Relaxed surfaces of Rh2Mo3O12 (R-3)

Miller indices refer to the conventional cell with roughly a = 9.2 Å, c = 23.6 Å. A slab's termination, or an adsorbate's site, needn't be the most stable one. Unless it was free, the lattice is the bulk crystal's, which may come from another functional.

A (01-12) slab with H2O added as an adsorbate (2 H, 12 Mo, 49 O and 8 Rh atoms), relaxed in r2SCAN+U with the first 20 atoms held:
71
Lattice="9.1533 0 0 0 9.4854 0 0 0 27.8452" pbc="T T F"
O 5.846 2.363 6.147
O 8.745 6.132 6.34
O 6.131 6.676 7.275
O 5.542 9.379 7.551
Mo 5.93 1.643 7.672
Mo 7.788 6.141 7.731
Rh 4.642 7.704 8.006
O 1.261 1.495 8.142
O 3.696 5.979 8.235
O 7.61 1.725 8.293
Rh 9.107 2.985 8.282
O 1.466 4.267 8.294
O 7.782 4.472 8.464
O 3.01 8.75 8.481
O 4.765 2.529 8.745
O 8.479 7.263 8.936
Mo 2.57 5.176 9.333
Mo 2.009 0.426 9.351
O 5.133 7.661 9.858
O 9.114 2.932 10.182
O 1.667 6.401 10.233
O 0.793 9.101 10.335
O 2.975 1.367 10.505
O 3.398 4.131 10.508
Rh 4.557 2.523 10.712
O 5.674 0.875 10.83
Rh 0.015 7.353 10.775
O 6.232 3.607 10.924
Mo 7.947 3.888 11.219
O 8.297 5.614 11.209
Mo 5.815 8.642 11.212
O 7.524 8.285 11.407
O 0.833 7.533 12.557
O 4.254 2.515 12.711
O 4.909 8.262 12.675
O 8.412 3.254 12.782
O 1.665 2.571 14.069
Mo 1.22 6.921 14.144
Mo 3.361 2.14 14.177
O 0.832 5.198 14.177
O 3.422 0.405 14.521
O 2.947 7.159 14.463
Rh 9.127 3.466 14.616
Rh 4.585 8.284 14.676
O 6.112 0.036 14.887
O 5.796 6.724 14.963
O 8.367 1.705 15.077
O 7.429 4.381 15.065
O 0.041 7.854 15.138
O 4.147 3.068 15.51
Mo 7.151 0.88 16.051
Mo 6.632 5.612 16.057
O 0.566 3.643 16.506
O 4.321 8.307 16.642
O 1.513 6.387 16.88
O 1.502 9.207 16.944
O 6.204 2.035 17.002
O 7.831 6.42 17.081
Rh 0.106 7.81 17.097
O 5.526 4.797 17.178
O 7.863 9.22 17.198
Rh 4.56 3.081 17.38
Mo 1.4 4.747 17.633
Mo 3.131 9.196 17.665
O 3.612 1.423 17.851
O 3.033 4.129 18.012
O 0.531 4.909 19.098
O 0.28 7.709 19.175
O 2.974 8.423 19.189
H 0.208 6.758 19.404
H 1.213 7.954 19.383

A (01-12) slab with H2O added as an adsorbate (2 H, 12 Mo, 49 O and 8 Rh atoms), relaxed in r2SCAN+U with the first 20 atoms held:
71
Lattice="9.1533 0 0 0 9.4854 0 0 0 27.8452" pbc="T T F"
O 5.846 2.363 6.147
O 8.745 6.132 6.34
O 6.131 6.676 7.275
O 5.542 9.379 7.551
Mo 5.93 1.643 7.672
Mo 7.788 6.141 7.731
Rh 4.642 7.704 8.006
O 1.261 1.495 8.142
O 3.696 5.979 8.235
O 7.61 1.725 8.293
Rh 9.107 2.985 8.282
O 1.466 4.267 8.294
O 7.782 4.472 8.464
O 3.01 8.75 8.481
O 4.765 2.529 8.745
O 8.479 7.263 8.936
Mo 2.57 5.176 9.333
Mo 2.009 0.426 9.351
O 5.133 7.661 9.858
O 9.114 2.932 10.182
O 1.657 6.374 10.269
O 0.82 9.084 10.357
O 2.953 1.394 10.496
O 3.425 4.145 10.489
Rh 4.541 2.531 10.714
Rh 0.001 7.348 10.789
O 5.595 0.851 10.924
O 6.237 3.571 10.947
Mo 7.948 3.889 11.219
O 8.244 5.628 11.193
Mo 5.806 8.612 11.23
O 7.532 8.324 11.372
O 0.679 7.5 12.647
O 4.159 2.661 12.667
O 4.968 8.095 12.692
O 8.471 3.291 12.774
Mo 3.42 2.219 14.19
O 1.673 2.476 14.152
Mo 1.172 6.923 14.22
O 0.811 5.198 14.322
O 3.772 0.501 14.436
O 2.883 7.238 14.432
Rh 9.127 3.411 14.641
Rh 4.611 8.185 14.671
O 6.364 9.07 14.909
O 8.295 1.656 14.996
O 5.45 6.408 14.997
O 7.432 4.352 15.065
O 0.198 8.014 15.326
O 4.187 3.355 15.356
Mo 7.162 0.741 15.997
Mo 6.529 5.496 16.069
O 0.502 3.476 16.545
O 4.266 8.337 16.629
O 5.975 1.795 16.739
O 7.632 6.591 16.898
O 3.156 1.552 17.005
O 1.278 6.256 17.007
Rh 0.031 7.777 17.213
Rh 4.494 3.013 17.27
O 7.982 9.36 17.327
O 5.703 4.59 17.355
Mo 1.331 4.582 17.681
Mo 3.248 9.379 17.675
O 1.553 8.84 17.82
O 3.051 4.152 17.958
O 3.98 0.029 19.224
O 0.52 4.55 19.169
O 4.839 2.594 19.278
H 4.572 1.659 19.455
H 4.232 3.16 19.773

A (01-12) slab with H2O added as an adsorbate (2 H, 12 Mo, 49 O and 8 Rh atoms), relaxed in r2SCAN+U with the first 20 atoms held:
71
Lattice="9.1533 0 0 0 9.4854 0 0 0 27.8452" pbc="T T F"
O 5.846 2.363 6.147
O 8.745 6.132 6.34
O 6.131 6.676 7.275
O 5.542 9.379 7.551
Mo 5.93 1.643 7.672
Mo 7.788 6.141 7.731
Rh 4.642 7.704 8.006
O 1.261 1.495 8.142
O 3.696 5.979 8.235
O 7.61 1.725 8.293
Rh 9.107 2.985 8.282
O 1.466 4.267 8.294
O 7.782 4.472 8.464
O 3.01 8.75 8.481
O 4.765 2.529 8.745
O 8.479 7.263 8.936
Mo 2.57 5.176 9.333
Mo 2.009 0.426 9.351
O 5.133 7.661 9.858
O 9.114 2.932 10.182
O 1.666 6.402 10.232
O 0.794 9.101 10.335
O 2.975 1.367 10.506
O 3.399 4.131 10.507
Rh 4.557 2.524 10.712
O 5.67 0.874 10.838
Rh 0.015 7.353 10.776
O 6.229 3.61 10.916
Mo 7.943 3.89 11.214
O 8.296 5.616 11.205
Mo 5.813 8.639 11.214
O 7.522 8.283 11.409
O 0.828 7.526 12.561
O 4.259 2.533 12.712
O 4.9 8.247 12.67
O 8.398 3.258 12.781
O 1.65 2.527 14.023
Mo 1.211 6.912 14.147
Mo 3.359 2.153 14.171
O 0.869 5.176 14.161
O 3.482 0.429 14.537
O 2.924 7.195 14.486
Rh 9.141 3.455 14.605
Rh 4.595 8.273 14.673
O 6.172 9.445 14.857
O 5.758 6.679 14.951
O 8.358 1.707 15.068
O 7.47 4.399 15.088
O 0.005 7.818 15.137
O 4.086 3.122 15.511
Mo 7.153 0.858 16.031
Mo 6.624 5.606 16.065
O 0.616 3.601 16.486
O 4.357 8.314 16.644
O 6.15 1.993 16.943
O 1.483 6.36 16.875
O 1.519 9.16 16.915
O 7.784 6.45 17.103
Rh 0.095 7.799 17.095
O 5.536 4.768 17.181
O 7.884 9.24 17.209
Rh 4.539 3.071 17.373
Mo 1.403 4.719 17.631
Mo 3.139 9.184 17.652
O 3.573 1.425 17.843
O 3.043 4.139 18.048
O 0.502 4.872 19.077
O 0.275 7.698 19.174
O 2.99 8.418 19.18
H 0.191 6.749 19.404
H 1.202 7.942 19.396

A (01-12) slab (12 Mo, 48 O and 8 Rh atoms), relaxed in r2SCAN+U with the first 20 atoms held:
68
Lattice="9.1533 0 0 0 9.4854 0 0 0 27.8452" pbc="T T F"
O 5.846 2.363 6.147
O 8.745 6.132 6.34
O 6.131 6.676 7.275
O 5.542 9.379 7.551
Mo 5.93 1.643 7.672
Mo 7.788 6.141 7.731
Rh 4.642 7.704 8.006
O 1.261 1.495 8.142
O 3.696 5.979 8.235
O 7.61 1.725 8.293
Rh 9.107 2.985 8.282
O 1.466 4.267 8.294
O 7.782 4.472 8.464
O 3.01 8.75 8.481
O 4.765 2.529 8.745
O 8.479 7.263 8.936
Mo 2.57 5.176 9.333
Mo 2.009 0.426 9.351
O 5.133 7.661 9.858
O 9.114 2.932 10.182
O 1.665 6.398 10.239
O 0.802 9.097 10.344
O 2.977 1.362 10.506
O 3.393 4.128 10.507
Rh 4.554 2.525 10.707
O 5.682 0.885 10.816
Rh 0.013 7.351 10.784
O 6.214 3.624 10.894
Mo 7.928 3.896 11.195
O 8.283 5.621 11.202
Mo 5.817 8.651 11.201
O 7.524 8.288 11.413
O 0.795 7.507 12.595
O 4.884 8.272 12.642
O 4.254 2.521 12.706
O 8.363 3.259 12.762
O 1.622 2.508 13.972
Mo 3.331 2.145 14.153
O 0.865 5.16 14.152
Mo 1.219 6.887 14.17
O 3.457 0.424 14.533
O 2.936 7.165 14.454
Rh 9.124 3.441 14.578
Rh 4.586 8.275 14.644
O 6.155 9.448 14.842
O 5.751 6.676 14.859
O 8.333 1.701 15.03
O 7.464 4.395 15.091
O 0.004 7.865 15.143
O 4.037 3.136 15.485
Mo 7.12 0.884 16.013
Mo 6.578 5.616 16.017
O 0.621 3.556 16.442
O 4.366 8.289 16.606
O 1.374 6.349 16.812
O 6.121 2.037 16.895
Rh 0.033 7.821 17.043
O 1.513 9.103 17.003
O 5.463 4.812 17.124
O 7.696 6.514 17.053
O 7.863 9.288 17.214
Rh 4.496 3.099 17.345
Mo 1.355 4.7 17.6
Mo 3.181 9.174 17.657
O 3.57 1.436 17.796
O 3.008 4.152 18.04
O 0.429 4.764 19.01
O 3.226 8.446 19.181

A (01-12) slab with NH3 added as an adsorbate (3 H, 12 Mo, 1 N, 48 O and 8 Rh atoms), relaxed in r2SCAN+U with the first 20 atoms held:
72
Lattice="9.1533 0 0 0 9.4854 0 0 0 27.8452" pbc="T T F"
O 5.846 2.363 6.147
O 8.745 6.132 6.34
O 6.131 6.676 7.275
O 5.542 9.379 7.551
Mo 5.93 1.643 7.672
Mo 7.788 6.141 7.731
Rh 4.642 7.704 8.006
O 1.261 1.495 8.142
O 3.696 5.979 8.235
O 7.61 1.725 8.293
Rh 9.107 2.985 8.282
O 1.466 4.267 8.294
O 7.782 4.472 8.464
O 3.01 8.75 8.481
O 4.765 2.529 8.745
O 8.479 7.263 8.936
Mo 2.57 5.176 9.333
Mo 2.009 0.426 9.351
O 5.133 7.661 9.858
O 9.114 2.932 10.182
O 1.664 6.401 10.23
O 0.799 9.099 10.341
O 2.974 1.366 10.508
O 3.399 4.131 10.507
Rh 4.555 2.524 10.711
O 5.665 0.87 10.847
Rh 0.014 7.352 10.775
O 6.223 3.614 10.909
Mo 7.937 3.898 11.202
O 8.283 5.624 11.188
Mo 5.81 8.634 11.217
O 7.52 8.282 11.412
O 0.831 7.492 12.562
O 4.266 2.547 12.715
O 4.884 8.227 12.663
O 8.387 3.291 12.778
O 1.627 2.408 13.933
O 0.99 5.113 14.143
Mo 1.218 6.874 14.147
Mo 3.355 2.159 14.165
O 2.897 7.256 14.544
O 3.618 0.468 14.592
Rh 0.037 3.423 14.581
Rh 4.631 8.24 14.673
O 6.308 9.267 14.815
O 5.686 6.568 14.901
O 8.334 1.702 15.015
O 9.13 7.7 15.143
O 7.603 4.458 15.161
O 3.958 3.219 15.501
Mo 7.164 0.811 15.977
Mo 6.617 5.606 16.071
O 0.746 3.46 16.437
O 4.461 8.291 16.655
O 6.054 1.919 16.784
O 1.577 9.013 16.929
O 1.369 6.258 16.968
Rh 0.061 7.768 17.135
O 5.556 4.705 17.162
O 7.64 6.553 17.161
O 7.954 9.319 17.239
Rh 4.507 3.045 17.335
Mo 3.201 9.139 17.641
Mo 1.398 4.592 17.653
O 3.526 1.409 17.797
O 3.072 4.124 18.119
O 0.432 4.605 19.059
N 0.174 7.726 19.187
O 3.134 8.431 19.196
H 9.137 6.775 19.504
H 1.12 7.985 19.482
H 8.654 8.36 19.604

A (01-12) slab with NH3 added as an adsorbate (3 H, 12 Mo, 1 N, 48 O and 8 Rh atoms), relaxed in r2SCAN+U with the first 20 atoms held:
72
Lattice="9.1533 0 0 0 9.4854 0 0 0 27.8452" pbc="T T F"
O 5.846 2.363 6.147
O 8.745 6.132 6.34
O 6.131 6.676 7.275
O 5.542 9.379 7.551
Mo 5.93 1.643 7.672
Mo 7.788 6.141 7.731
Rh 4.642 7.704 8.006
O 1.261 1.495 8.142
O 3.696 5.979 8.235
O 7.61 1.725 8.293
Rh 9.107 2.985 8.282
O 1.466 4.267 8.294
O 7.782 4.472 8.464
O 3.01 8.75 8.481
O 4.765 2.529 8.745
O 8.479 7.263 8.936
Mo 2.57 5.176 9.333
Mo 2.009 0.426 9.351
O 5.133 7.661 9.858
O 9.114 2.932 10.182
O 1.667 6.403 10.23
O 0.793 9.102 10.335
O 2.975 1.365 10.508
O 3.4 4.131 10.507
Rh 4.557 2.523 10.712
O 5.667 0.869 10.846
Rh 0.016 7.353 10.775
O 6.227 3.614 10.908
Mo 7.94 3.893 11.21
O 8.298 5.617 11.202
Mo 5.811 8.633 11.217
O 7.521 8.279 11.413
O 0.844 7.521 12.556
O 4.273 2.535 12.717
O 4.89 8.224 12.664
O 8.379 3.267 12.783
O 1.638 2.45 13.948
O 0.947 5.131 14.135
Mo 1.228 6.882 14.135
Mo 3.356 2.143 14.163
O 2.921 7.205 14.537
O 3.548 0.433 14.558
Rh 0.027 3.43 14.587
Rh 4.62 8.247 14.671
O 6.253 9.35 14.817
O 5.74 6.619 14.924
O 8.36 1.698 15.05
O 7.563 4.426 15.145
O 0.025 7.717 15.16
O 4.004 3.155 15.513
Mo 7.164 0.824 15.997
Mo 6.625 5.598 16.075
O 0.739 3.516 16.436
O 4.432 8.301 16.649
O 6.1 1.945 16.848
O 1.425 6.29 17.026
O 1.56 9.055 16.988
O 5.533 4.727 17.16
O 7.697 6.496 17.161
Rh 0.076 7.766 17.155
O 7.915 9.27 17.229
Rh 4.521 3.044 17.36
Mo 1.406 4.612 17.676
Mo 3.201 9.14 17.673
O 3.562 1.402 17.843
O 3.069 4.103 18.136
O 0.432 4.62 19.077
N 0.162 7.725 19.205
O 3.153 8.408 19.216
H 9.114 6.775 19.519
H 1.102 7.977 19.52
H 8.64 8.365 19.611
